Relaxed crystal structures

GaSbSe (P3m1), relaxed in r2SCAN+rVV10:
{"group": "P3m1", "cell": {"a": 3.886, "c": 13.159}, "sites": [["Sb", "1b", "1/3", "2/3", 0.0677], ["Sb", "1c", "2/3", "1/3", 0.9394], ["Se", "1a", 0, 0, 0.3283], ["Ga", "1b", "1/3", "2/3", 0.4119], ["Ga", "1b", "1/3", "2/3", 0.5971], ["Se", "1a", 0, 0, 0.6805]]}

InGaSbSe2 (R-3m), relaxed in r2SCAN+rVV10:
{"group": "R-3m", "cell": {"a": 3.938, "c": 64.44}, "sites": [["Sb", "6c", 0, 0, 0.3463], ["Se", "6c", 0, 0, 0.0642], ["Ga", "6c", 0, 0, 0.7478], ["In", "6c", 0, 0, 0.7884], ["Se", "6c", 0, 0, 0.1421]]}

In3GaSb2Se4 (R3m), relaxed in r2SCAN+rVV10:
{"group": "R3m", "cell": {"a": 3.995, "c": 64.626}, "sites": [["Sb", "3a", 0, 0, 0.3461], ["Sb", "3a", 0, 0, 0.654], ["Se", "3a", 0, 0, 0.0623], ["Ga", "3a", 0, 0, 0.7454], ["In", "3a", 0, 0, 0.7859], ["Se", "3a", 0, 0, 0.139], ["Se", "3a", 0, 0, 0.9373], ["In", "3a", 0, 0, 0.2507], ["In", "3a", 0, 0, 0.2076], ["Se", "3a", 0, 0, 0.8545]]}

In2GaSbSe3 (P3m1), relaxed in r2SCAN+rVV10:
{"group": "P3m1", "cell": {"a": 3.961, "c": 29.842}, "sites": [["Sb", "1b", "1/3", "2/3", 0.0278], ["Se", "1a", 0, 0, 0.1371], ["Ga", "1c", "2/3", "1/3", 0.1732], ["In", "1c", "2/3", "1/3", 0.261], ["Se", "1a", 0, 0, 0.3044], ["Se", "1c", "2/3", "1/3", 0.4104], ["In", "1a", 0, 0, 0.454], ["In", "1a", 0, 0, 0.5472], ["Se", "1c", "2/3", "1/3", 0.5908], ["Se", "1a", 0, 0, 0.6956], ["In", "1b", "1/3", "2/3", 0.739], ["Ga", "1b", "1/3", "2/3", 0.8268], ["Se", "1a", 0, 0, 0.8629], ["Sb", "1c", "2/3", "1/3", 0.9722]]}

InSbSe (P-3m1), relaxed in r2SCAN+rVV10:
{"group": "P-3m1", "cell": {"a": 4.108, "c": 25.362}, "sites": [["Sb", "2d", "1/3", "2/3", 0.0505], ["Sb", "2c", 0, 0, 0.1133], ["Se", "2d", "2/3", "1/3", 0.2323], ["In", "2d", "1/3", "2/3", 0.2807], ["In", "2d", "1/3", "2/3", 0.3909], ["Se", "2d", "2/3", "1/3", 0.4386]]}
